Relaxed structures: F-43m InAs(110) on R-3m KErTe2(10-14)

3 cells of InAs(110) on 2 of KErTe2(10-14), with [1-10] along [1-210]; the film is strained by +5.0% and +2.9% in the plane and −2.8% along its normal. The learned potential PET-MAD placed the film on the substrate, for up to three pairs of terminations. DFT then relaxed up to 6 Å on each side of the interface, with the rest of the substrate held and the rest of the film rigid, and the same atoms of each slab alone.

The interface (33 As, 12 Er, 33 In, 12 K and 24 Te atoms), relaxed in r2SCAN+rVV10:
114
Lattice="4.4285 0 0 0 19.17 0 0 0 53.76" pbc="T T F"
Te 0.001 1.958 6.646
Te 0.001 11.543 6.646
K 2.218 8.835 6.783
K 2.218 18.42 6.783
Te 4.427 6.11 7.04
Te 4.427 15.695 7.04
Er 2.213 3.94 7.161
Er 2.213 13.525 7.161
K 0 1.347 10.124
Te 2.212 4.013 10.134
Er 4.425 6.192 10.146
K 0 10.932 10.124
Te 2.212 13.598 10.134
Er 4.425 15.777 10.146
Te 2.212 8.303 10.312
Te 2.212 17.889 10.312
Te 0 6.12 13.264
Te 0 15.705 13.264
K 2.214 3.447 13.439
Er 2.214 8.239 13.439
K 2.214 13.032 13.439
Er 2.214 17.824 13.439
Te 0 0.774 13.613
Te 0 10.359 13.613
Te 2.214 8.166 16.508
Te 2.214 17.751 16.508
Er 0 0.7 16.683
K 0 5.493 16.683
Er 0 10.285 16.683
K 0 15.078 16.683
Te 2.214 2.82 16.857
Te 2.214 12.405 16.857
Te 0.003 10.203 19.706
Te 0.002 0.668 19.777
K 2.217 7.636 19.866
Er 2.217 12.281 19.865
Er 2.217 2.793 19.995
K 2.218 17.041 19.983
Te 0.004 14.43 20.093
Te 0.003 4.885 20.191
Te 2.22 12.021 22.812
K 0.012 18.945 22.998
Er 0.006 14.041 23.127
Te 2.22 7.263 23.169
Te 2.22 2.909 23.322
Er 0.006 5.095 23.275
Te 2.221 16.129 23.675
K 0.006 9.825 23.998
As 0.007 13.084 25.874
As 0.005 0.114 26
As 0.007 6.022 26.056
In 2.221 7.443 26.154
In 2.221 14.561 26.186
In 2.22 1.515 26.262
As 2.222 9.649 27.795
In 0.008 11.293 27.879
In 0.007 17.737 28.107
As 2.221 3.28 28.216
As 2.221 16.228 28.197
In 0.007 4.735 28.308
In 2.222 8.125 30.096
As 0.008 12.831 30.099
As 0.007 0.119 30.246
In 2.222 1.606 30.248
As 0.007 6.569 30.209
In 2.222 14.428 30.166
As 2.222 3.307 32.273
In 0.009 4.856 32.273
As 2.222 9.697 32.273
In 0.009 11.246 32.273
As 2.222 16.087 32.273
In 0.009 17.636 32.273
As 0.007 0.112 34.365
In 2.223 1.661 34.365
As 0.007 6.502 34.365
In 2.223 8.051 34.365
As 0.007 12.892 34.365
In 2.223 14.441 34.365
As 2.222 3.307 36.458
In 0.009 4.856 36.458
As 2.222 9.697 36.458
In 0.009 11.246 36.458
As 2.222 16.087 36.458
In 0.009 17.636 36.458
As 0.007 0.112 38.55
In 2.223 1.661 38.55
As 0.007 6.502 38.55
In 2.223 8.051 38.55
As 0.007 12.892 38.55
In 2.223 14.441 38.55
As 2.222 3.307 40.643
In 0.009 4.856 40.643
As 2.222 9.697 40.643
In 0.009 11.246 40.643
As 2.222 16.087 40.643
In 0.009 17.636 40.643
In 2.226 1.647 42.703
In 2.226 8.037 42.703
In 2.226 14.427 42.703
As 0.011 0.084 42.754
As 0.011 6.474 42.754
As 0.011 12.864 42.754
As 2.224 3.328 44.812
As 2.224 9.718 44.812
As 2.224 16.108 44.812
In 0.012 4.858 44.9
In 0.012 11.248 44.9
In 0.012 17.638 44.9
In 2.219 1.232 46.393
In 2.219 7.622 46.393
In 2.219 14.012 46.393
As 0.004 6.355 47.105
As 0.004 12.745 47.105
As 0.004 19.135 47.105

The strained slab of F-43m InAs(110) alone (33 As and 33 In atoms), relaxed in r2SCAN+rVV10:
66
Lattice="4.4285 0 0 0 19.17 0 0 0 34.56" pbc="T T F"
As 0.007 6.348 6.615
As 0.007 12.738 6.614
As 0.006 19.128 6.615
In 2.221 1.217 7.334
In 2.221 7.607 7.334
In 2.221 13.997 7.334
In 0.009 4.864 8.824
In 0.009 11.254 8.823
In 0.009 17.643 8.824
As 2.223 3.323 8.913
As 2.223 9.713 8.912
As 2.223 16.102 8.913
As 0.009 0.087 10.983
In 2.223 1.65 11.023
As 0.009 6.477 10.983
In 2.223 8.04 11.023
As 0.009 12.867 10.983
In 2.223 14.43 11.023
As 2.221 3.308 13.095
In 0.008 4.856 13.095
As 2.221 9.698 13.095
In 0.008 11.246 13.095
As 2.221 16.088 13.095
In 0.008 17.637 13.095
As 0.007 0.113 15.187
In 2.222 1.661 15.187
As 0.007 6.503 15.187
In 2.222 8.052 15.187
As 0.007 12.893 15.187
In 2.222 14.441 15.187
As 2.221 3.308 17.28
In 0.008 4.856 17.279
As 2.221 9.698 17.28
In 0.008 11.246 17.279
As 2.221 16.088 17.28
In 0.008 17.637 17.279
As 0.007 0.113 19.372
In 2.222 1.661 19.372
As 0.007 6.503 19.372
In 2.222 8.052 19.372
As 0.007 12.893 19.372
In 2.222 14.441 19.372
As 2.221 3.308 21.464
In 0.008 4.856 21.464
As 2.221 9.698 21.464
In 0.008 11.246 21.464
As 2.221 16.088 21.464
In 0.008 17.637 21.464
In 2.226 1.648 23.524
In 2.226 8.038 23.524
In 2.226 14.428 23.524
As 0.01 0.084 23.576
As 0.01 6.474 23.576
As 0.01 12.864 23.576
As 2.224 3.329 25.634
As 2.223 9.719 25.634
As 2.223 16.109 25.634
In 0.012 4.859 25.722
In 0.012 11.249 25.722
In 0.012 17.639 25.722
In 2.218 1.233 27.215
In 2.218 7.623 27.215
In 2.218 14.013 27.215
As 0.004 6.356 27.926
As 0.004 12.745 27.926
As 0.004 19.136 27.926
